Relaxed structures: amorphous Ge27Ga19S54

A learned potential made each cell by melting and quenching, and DFT then relaxed it at 0 K.

A cell of the glass, with its volume free (Ga18Ge26S52), relaxed in r2SCAN+rVV10:
96
Lattice="13.1163 0 0 0 13.1163 0 0 0 13.1163" pbc="T T T"
Ge 6.075 5.544 0.016
Ga 12.033 1.867 0.131
Ge 3.513 5.61 0.106
S 7.655 1.946 0.172
S 12.283 4.156 0.153
S 3.962 1.056 0.363
Ga 12.109 7.851 0.632
S 12.124 10.104 0.552
S 3.071 10.507 0.816
Ge 10.011 4.631 1.048
S 10.728 0.263 1.219
S 0.784 1.042 1.154
S 2.764 4.038 1.539
S 0.998 7.077 1.489
S 10.309 6.91 1.728
Ge 4.282 8.628 1.694
Ga 0.688 4.797 1.778
Ge 6.772 11.915 1.841
Ga 7.019 2.947 2.068
S 6.964 5.194 2.059
Ge 4.728 0.175 2.318
Ga 8.882 0.006 2.626
Ga 12.522 13.009 2.645
S 6.237 9.819 2.676
Ge 2.191 10.867 2.808
S 5.134 2.217 3.337
S 0.082 10.987 3.373
S 8.56 2.105 3.609
S 12.429 4.479 3.607
Ga 1.186 7.513 3.799
S 3.116 12.696 3.755
Ga 11.081 6.412 3.906
S 2.953 9.046 3.879
S 10.019 11.692 3.991
S 12.485 1.276 4.507
Ge 1.546 2.157 4.61
S 2.31 5.79 4.818
S 5.486 6.918 4.824
S 12.37 8.017 4.791
Ga 6.725 1.58 4.928
Ga 6.604 8.954 4.894
S 8.841 8.75 4.963
S 6.621 12.392 5.124
S 9.624 5.301 5.193
Ge 0.647 4.422 5.57
Ga 8.851 12.228 5.815
Ge 11.832 12.85 6.308
Ge 8.716 7.026 6.398
Ge 3.638 7.495 6.435
S 9.786 1.141 6.479
Ge 6.508 5.653 6.575
Ge 2.052 1.167 6.843
S 1.714 10.553 6.791
S 6.431 2.482 6.91
S 5.66 9.564 6.888
Ge 5.596 11.798 7.217
Ge 3.135 12.155 7.463
Ge 12.531 5.814 7.59
S 8.707 10.992 7.711
S 11.541 9.279 7.785
S 4.351 5.817 7.95
S 0.127 0.719 8.033
Ge 8.119 1.467 8.117
S 2.983 2.76 8.064
Ge 10.424 7.27 8.223
S 1.19 7.201 8.332
Ga 0.646 9.463 8.478
Ge 10.838 11.382 8.622
S 8.862 3.534 8.863
Ge 7.248 12.297 9.191
S 12.583 4.366 9.544
S 7.119 6.327 9.745
Ga 3.09 6.645 9.714
S 3.412 12.247 9.69
Ga 3.576 1.405 9.77
Ga 0.172 2.161 9.798
S 7.358 9.594 10.123
Ga 10.559 3.59 10.331
S 5.713 1.774 10.376
S 0.735 10.598 10.432
Ge 9.212 7.331 10.549
S 3.762 8.611 10.492
Ga 5.88 8.032 10.783
S 10.287 10.867 10.874
S 11.341 1.522 11.041
Ge 7.246 4.253 11.028
S 1.881 1.984 11.296
S 2.447 5.179 11.319
S 12.085 7.489 11.476
Ge 12.137 9.732 11.503
S 9.515 5.094 11.784
Ge 8.592 9.456 12.072
Ga 5.977 0.717 12.347
Ge 2.011 12.946 12.471
S 6.526 11.638 12.733
S 6.451 7.768 13.007

A cell of the glass, with its volume free (Ga20Ge28S56), relaxed in r2SCAN+rVV10:
104
Lattice="13.4435 0 0 0 13.4435 0 0 0 13.4435" pbc="T T T"
Ga 0.565 0.924 0.145
Ga 9.443 6.936 0.253
S 12.502 10.058 0.451
Ga 1.195 10.692 0.697
S 4.91 10.941 0.743
S 7.244 7.108 1.007
Ge 12.796 7.909 0.96
Ga 6.851 12.123 0.955
S 12.123 1.675 1.146
S 1.809 12.804 1.208
S 6.474 0.933 1.354
Ge 8.836 1.396 1.423
Ge 12.534 3.864 1.643
Ge 4.621 8.622 1.621
S 10.967 7.148 1.915
Ge 8.668 3.806 1.989
S 2.542 5.905 1.976
Ge 6.349 5.132 2.233
Ge 10.344 12.869 2.208
S 2.389 9.51 2.302
S 8.282 11.334 2.511
Ge 2.766 2.081 2.591
Ge 1.119 7.601 2.701
Ge 1.331 4.16 2.867
S 10.728 3.979 3.036
Ga 6.16 1.572 3.606
S 11.574 10.136 3.787
Ge 1.428 12.531 3.765
S 8.123 2.604 4.027
S 4.428 2.918 3.986
S 1.07 1.358 4.224
S 8.788 8.072 4.167
S 10.687 0.159 4.349
S 5.759 9.752 4.429
S 5.995 5.956 4.464
Ga 7.326 11.525 4.588
Ge 12.382 12.125 4.559
Ge 10.721 5.844 4.976
Ge 0.782 5.249 5.051
S 5.884 13.247 5.132
S 3.021 7.707 5.35
Ge 0.637 7.821 5.266
Ga 6.867 7.849 5.315
Ge 10.024 9.544 5.271
Ga 3.671 9.781 5.296
S 12.398 3.984 5.628
Ge 7.196 4.042 5.797
S 3.018 11.798 5.97
S 8.798 11.133 6.216
Ge 2.406 1.995 6.334
S 2.613 4.512 6.263
S 9.124 5.136 6.451
S 12.593 11.876 6.935
S 10.741 8.375 7.01
S 8.223 1.74 7.121
Ga 1.308 11.157 7.253
Ga 6.417 0.445 7.354
S 6.735 8.22 7.676
Ga 12.785 3.876 7.846
S 1.004 9.028 7.864
Ga 12.295 9.7 7.886
S 0.583 1.956 7.968
S 5.643 4.645 8.094
S 4.518 1.497 8.322
Ga 2.254 5.521 8.348
Ge 5.151 10.217 8.517
S 0.063 5.825 8.719
S 6.872 12.082 8.678
Ge 5.585 6.663 8.919
Ga 9.446 1.655 8.962
S 10.86 3.562 9.226
S 3.498 7.327 9.167
S 2.098 11.987 9.286
S 10.7 13.284 9.326
S 10.311 6.922 9.694
Ga 3.048 0.563 9.891
Ge 5.137 3.331 10.011
S 2.814 4.1 10.074
Ge 8.636 8.458 10.152
S 12.04 10.174 10.184
Ge 1.398 2.335 10.446
S 7.044 6.53 10.688
S 5.631 9.817 10.731
Ga 6.66 13.088 10.719
S 7.856 1.703 10.807
Ga 0.522 11.274 10.793
Ge 12.352 2.961 10.915
Ga 11.43 8.097 11.175
Ge 11.283 0.725 11.263
S 4.526 13.33 11.624
Ga 4.202 11.022 11.963
S 2.045 10.127 12.061
S 12.926 12.878 12.126
S 13.002 6.793 12.316
S 8.046 12.11 12.342
S 9.638 8.833 12.45
Ge 9.139 0.751 12.506
S 9.694 4.88 12.714
Ga 5.874 6.524 12.665
S 1.786 2.592 12.777
Ge 11.927 4.677 12.775
Ge 2.822 5.612 12.91
S 4.007 7.819 12.888
S 4.908 4.515 12.989

A cell of the glass, with its volume free (Ga18Ge26S52), relaxed in r2SCAN+rVV10:
96
Lattice="12.9848 0 0 0 12.9848 0 0 0 12.9848" pbc="T T T"
Ga 5.545 10.628 0.166
S 6.584 12.646 0.192
Ge 2.775 1.94 0.359
Ge 9.168 6.876 0.351
S 2.693 7.455 0.352
S 1.922 4.015 0.524
S 1.105 0.49 0.803
S 7.241 6.057 1.36
S 11.674 4.907 1.53
Ga 2.618 11.989 1.549
S 12.18 7.919 1.767
Ga 12.811 10.067 1.836
Ge 9.102 11.425 1.842
Ge 4.799 1.662 1.888
S 8.669 2.643 2.237
S 5.399 9.486 2.155
Ga 0.667 3.97 2.442
Ge 3.271 8.129 2.477
S 11.428 11.729 2.538
Ga 6.918 7.842 2.69
S 8.886 9.126 2.827
S 1.852 10.23 2.839
S 4.38 12.57 2.767
Ge 6.613 3.639 3.138
Ge 10.559 3.683 3.18
Ge 3.761 4.992 3.339
S 3.089 2.626 3.396
Ge 10.686 7.876 3.459
S 12.381 2.445 3.574
S 1.473 5.72 3.754
Ge 9.934 5.701 4.52
S 6.394 1.775 4.703
S 6.383 7.221 4.771
Ga 11.102 11.196 4.82
Ge 7.494 5.253 4.973
S 11.78 9.029 5.045
Ge 2.164 12.359 5.152
Ga 4.291 2.441 5.342
S 9.113 11.912 5.486
S 9.749 2.226 5.639
S 4.246 4.701 5.729
Ge 4.275 9.21 5.825
S 5.788 11.124 5.803
S 12.722 12.583 5.77
Ge 1.8 4.832 6.005
S 11.694 5.463 5.99
Ge 7.995 9.968 6.035
Ga 7.637 2.467 6.539
S 2.261 10.392 6.576
S 3.359 0.921 6.793
S 1.902 6.977 6.931
Ga 10.998 3.453 6.992
S 7.333 4.631 7.098
Ga 5.318 12.754 7.352
Ge 11.791 7.514 7.497
S 0.041 2.414 7.552
S 9.432 7.382 7.719
Ga 12.481 0.182 7.929
S 5.148 8.173 7.886
S 6.889 1.129 8.214
S 7.911 10.573 8.556
Ga 3.234 7.152 8.726
Ga 2.402 10.887 8.779
S 10.424 0.155 8.886
S 10.17 4.074 9.046
Ge 3.27 3.412 9.226
Ge 12.183 5.551 9.221
Ge 9.174 8.846 9.346
Ga 5.85 9.843 9.264
S 4.528 11.711 9.317
Ge 0.722 3.566 9.456
S 0.868 12.375 9.579
S 11.302 9.592 9.721
S 2.039 8.874 9.854
Ga 10.556 2.051 10.139
S 6.868 6.144 10.142
S 3.36 5.538 10.337
Ge 11.642 11.716 10.871
S 3.39 1.814 11.033
Ge 5.779 1.38 11.09
Ge 7.961 7.749 11.247
S 12.552 2.524 11.275
S 12.662 6.272 11.366
Ge 8.104 12.277 11.382
S 6.007 9.064 11.46
Ge 5.357 5.838 11.882
S 9.388 1.351 12.014
S 9.438 4.869 11.976
Ga 2.278 9.241 12.128
Ge 11.356 8.402 12.193
Ga 11.697 4.436 12.32
S 6.127 3.331 12.372
S 0.124 10.118 12.495
S 3.432 11.184 12.466
S 9.493 10.706 12.601
Ga 8.313 3.154 12.955

A cell of the glass, with its volume free (Ga20Ge28S56), relaxed in r2SCAN+rVV10:
104
Lattice="13.4478 0 0 0 13.4478 0 0 0 13.4478" pbc="T T T"
S 3.277 11.443 0.025
Ge 7.571 9.436 0.22
S 5.038 7.867 0.296
Ge 6.812 13.083 0.413
S 3.23 2.132 0.54
Ge 3.955 4.365 0.469
S 10.445 0.965 0.565
Ga 4.362 13.405 0.682
S 11.761 7.447 0.914
Ga 7.668 3.019 1.336
Ga 6.649 6.462 1.288
S 1.553 8.504 1.338
S 12.832 3.365 1.45
S 6.819 11.176 1.813
S 5.804 4.359 1.922
Ge 2.067 5.936 1.893
Ga 3.733 8.784 1.974
Ge 10.918 2.547 2.128
S 7.556 0.906 2.289
S 9.372 4.083 2.399
Ge 9.674 13.047 2.387
S 3.345 12.49 2.744
Ge 4.868 10.827 3.03
Ge 10.986 7.193 3.146
S 7.351 7.595 3.068
Ge 13.104 13.111 3.165
S 3.63 6.967 3.388
S 12.208 9.24 3.524
S 1.113 1.462 3.617
S 11.023 1.05 3.833
S 1.592 4.53 3.898
Ge 13.001 5.639 4.318
Ga 3.028 0.552 4.394
S 4.919 1.817 4.36
Ga 5.797 6.674 4.401
Ge 10.891 10.825 4.945
S 5.884 11.467 5.043
S 11.99 3.76 5.21
Ge 6.807 0.374 5.279
S 6.648 4.784 5.402
Ga 13.399 8.731 5.423
S 1.961 9.706 5.415
S 12.712 12.356 5.436
Ge 2.817 4.965 5.85
Ge 0.12 1.991 5.987
Ge 4.844 3.519 5.964
S 5.24 8.024 6.105
S 9.801 6.469 6.345
S 0.055 6.665 6.263
Ga 1.078 11.405 6.518
S 2.622 13.148 6.479
S 11.805 9.768 6.85
Ga 4.57 11.99 6.926
S 9.226 2.897 7
S 9.439 12.73 7.008
Ga 10.9 4.616 7.052
S 1.618 3.463 7.196
Ge 3.261 7.133 7.236
S 6 0.244 7.548
Ge 6.51 6.479 7.604
Ge 10.446 8.095 7.728
S 8.563 9.24 7.948
Ge 10.086 1.093 8.151
Ge 5.217 2.456 8.172
S 4.498 10.189 8.182
S 12.337 1.081 8.346
S 4.557 5.55 8.482
Ge 2.716 1.756 8.689
Ga 7.62 2.962 8.836
Ga 9.205 11.239 8.761
S 0.932 11.339 8.883
S 11.917 4.722 9.095
Ge 0.435 6.191 9.463
Ge 12.041 7.934 9.565
Ga 2.882 10.411 9.716
S 8.027 4.99 9.828
Ga 12.816 2.709 9.882
S 8.908 1.412 9.974
Ga 12.586 10.254 9.96
S 10.925 11.814 10.139
S 7.5 11.825 10.282
S 6.31 8.301 10.379
S 1.64 2.979 10.531
S 2.61 8.2 10.791
S 4.169 0.341 11.047
S 10.488 7.613 11.215
Ge 4.092 11.528 11.424
Ga 4.658 7.319 11.486
Ge 6.338 10.29 11.554
S 11.509 2.805 11.65
S 4.839 4.95 11.7
Ge 7.156 4.67 11.816
Ge 9.164 12.601 11.866
Ga 2.272 1.279 12.003
S 0.244 6.092 11.977
S 13.187 10.088 12.264
Ga 1.057 8.197 12.544
S 7.39 2.605 12.577
Ge 11.359 5.705 12.679
S 0.587 0.067 12.838
Ga 11.17 9.103 12.844
S 8.141 6.18 13.078
Ga 12.647 1.744 13.21
S 9.66 10.693 13.435

A cell of the glass, with its volume free (Ga18Ge26S52), relaxed in r2SCAN+rVV10:
96
Lattice="13.1139 0 0 0 13.1139 0 0 0 13.1139" pbc="T T T"
S 10.42 3.394 0.394
Ga 7.122 4.924 0.489
S 3.542 1.917 0.691
S 4.922 5.354 0.804
S 2.417 11.208 0.85
Ga 1.455 2.799 1.16
S 10.191 12.757 1.198
Ge 0.374 8.346 1.487
S 8.586 6.33 1.618
Ge 5.189 7.463 1.592
Ga 3.464 12.962 1.712
S 7.474 3.027 1.778
S 12.328 6.328 1.766
S 12.775 1.598 1.879
S 5.785 13.031 1.889
S 7.892 9.868 2.043
S 3.129 7.992 2.245
Ge 0.119 12.413 2.606
S 2.195 4.007 2.954
Ge 5.45 3.499 3.059
Ga 8.462 4.582 3.181
Ga 6.982 7.193 3.173
Ga 6.614 11.323 3.161
Ge 10.296 8.781 3.436
S 2.268 0.096 3.645
Ge 0.212 4.609 4.155
Ga 3.349 9.061 4.245
S 6.518 5.219 4.339
Ge 8.807 1.244 4.373
Ge 2.73 2.246 4.558
S 4.946 10.77 4.602
S 1.339 9.903 4.727
S 11.669 12.761 4.659
S 6.506 1.942 4.849
S 9.974 4.297 4.767
S 8.387 8.071 4.764
Ge 10.124 11 4.803
S 8.062 12.11 4.778
S 1.594 6.225 5.301
S 11.508 7.736 5.348
S 0.526 2.371 5.36
S 4.665 7.722 5.637
Ga 9.763 6.374 5.797
Ge 4.694 0.598 6.295
Ge 6.008 9.599 6.56
S 9.123 1.302 6.804
Ga 3.313 6.311 6.846
Ge 12.908 6.484 6.781
Ge 12.331 11.894 6.779
Ge 7.239 3.016 6.918
Ge 1.692 10.871 6.878
S 4.361 4.307 7.104
S 10.27 10.946 7.073
Ga 0.846 1.936 7.55
Ge 0.771 8.579 7.718
Ge 10.842 2.671 7.753
S 2.914 1.105 8.042
S 9.39 5.889 7.967
S 4.421 10.454 8.044
Ge 7.743 12.708 7.981
S 6.036 1.312 8.145
S 12.23 0.657 8.274
Ge 3.287 3.257 8.744
S 1.104 3.853 8.83
S 2.497 7.272 8.794
S 6.068 7.089 8.961
S 12.064 8.862 9.225
Ga 4.381 8.588 9.307
Ga 10.454 7.211 9.446
S 9.557 2.573 9.74
Ge 8.672 0.463 10.217
S 1.455 10.739 10.283
S 4.357 3.325 10.637
S 10.391 12.13 10.664
S 11.484 5.568 10.806
S 9.038 8.371 10.764
Ge 13.072 2.628 10.941
Ge 7.208 7.16 10.86
S 1.312 0.831 11.16
S 4.651 12.621 11.215
Ga 13.069 9.38 11.252
S 7.62 4.897 11.358
Ga 3.404 1.473 11.533
Ga 9.868 4.103 11.484
S 4.146 8.969 11.57
Ga 3.048 11.073 11.816
S 7.623 1.225 12.033
S 1.151 4.121 12.44
S 1.067 7.674 12.364
Ge 6.106 8.51 12.611
Ga 12.771 5.864 12.741
Ge 9.974 11.246 12.666
Ga 6.411 12.568 12.766
S 11.556 9.668 12.938
Ge 11.4 1.301 13.021
Ge 7.625 10.452 12.966

A cell of the glass, with its volume free (Ga20Ge28S56), relaxed in r2SCAN+rVV10:
104
Lattice="13.5201 0 0 0 13.5201 0 0 0 13.5201" pbc="T T T"
S 7.883 2.122 0.136
S 4.767 0.658 0.18
Ge 5.503 2.908 0.191
Ge 6.7 12.808 0.15
S 11.685 11.793 0.31
S 11.312 3.934 0.383
S 8.106 5.721 0.795
Ge 2.772 10.248 0.765
Ge 5.196 10.776 0.837
Ge 2.637 0.953 1.373
S 1.588 6.572 1.577
S 11.433 7.536 1.627
S 1.764 12.097 1.679
Ge 7.238 8.111 1.908
S 8.903 9.875 1.9
Ga 8.605 1.491 2.265
S 10.888 1.05 2.367
S 5.156 3.847 2.434
Ge 11.635 3.215 2.488
Ga 2.335 8.641 2.536
S 7.158 13.259 2.497
S 0.406 3.058 2.738
Ga 7.263 4.696 2.656
Ga 13.259 7.199 2.861
Ge 5.656 9.634 3.069
Ge 10.428 8.716 3.268
Ga 8.195 11.453 3.502
S 3.212 0.965 3.591
S 8.447 3.124 3.773
S 4.121 8.192 4.011
S 0.619 8.976 3.973
Ge 12.04 10.632 4.115
Ge 10.822 4.715 4.328
Ga 1.14 1.343 4.43
S 7.189 6.156 4.49
Ge 9.418 6.793 4.542
S 13.376 13.041 4.459
S 10.006 12.198 4.565
Ge 4.603 3.121 4.716
Ga 0.893 4.22 4.767
S 3.057 5.109 4.771
S 12.872 5.903 4.759
S 6.605 10.597 4.809
S 2.737 11.238 5.381
Ge 6.662 4.354 5.977
Ga 3.449 9.194 6.02
S 7.384 0.483 6.222
S 0.875 2.587 6.267
S 10.835 3.68 6.292
S 9.876 7.375 6.639
S 12.477 10.347 6.596
Ga 12.989 12.602 6.609
Ga 9.258 12.864 6.615
Ga 3.351 5.763 6.957
S 3.895 0.935 7.174
Ge 3.079 12.42 7.202
S 11.197 0.44 7.264
S 2.301 7.748 7.383
S 5.325 9.426 7.432
S 5.634 5.92 7.454
Ge 8.359 3.048 7.597
Ga 10.588 5.5 7.679
S 8.904 10.854 7.711
Ga 5.988 0.675 7.973
S 1.103 12.832 8.249
Ga 11.025 10.299 8.366
S 3.01 4.16 8.601
Ge 4.468 11.103 8.686
S 12.629 5.537 8.757
S 8.869 4.957 9.143
S 6.467 2.542 9.21
Ga 5.197 4.459 9.241
Ge 4.32 8.019 9.234
Ga 11.317 0.631 9.558
S 6.067 12.427 9.608
S 13.136 2.008 9.707
S 10.834 8.482 9.659
Ga 7.776 10.765 9.705
Ge 13.1 7.691 9.838
S 6.986 8.678 9.927
Ge 0.881 10.995 10.017
S 11.77 11.859 10.05
S 3.443 10.046 10.317
S 9.433 1.46 10.421
Ge 1.748 4.639 10.623
Ge 10.027 3.674 10.705
Ge 12.576 4.336 10.857
S 6.112 5.426 11.083
Ga 0.901 1.413 11.468
S 2.894 6.531 11.637
S 1.596 12.689 11.568
S 2.625 2.854 11.768
Ge 11.135 10.206 11.824
S 8.796 10.874 11.769
S 12.638 6.838 12.01
Ge 8.089 8.504 11.956
S 1.206 9.607 12.773
Ge 4.855 5.86 12.905
Ga 1.112 7.325 12.947
Ge 9.122 4.041 13.121
Ge 11.003 0.559 13.411
S 6.054 8.768 13.438
S 13.306 1.234 13.512
Ga 0.293 12.479 13.496
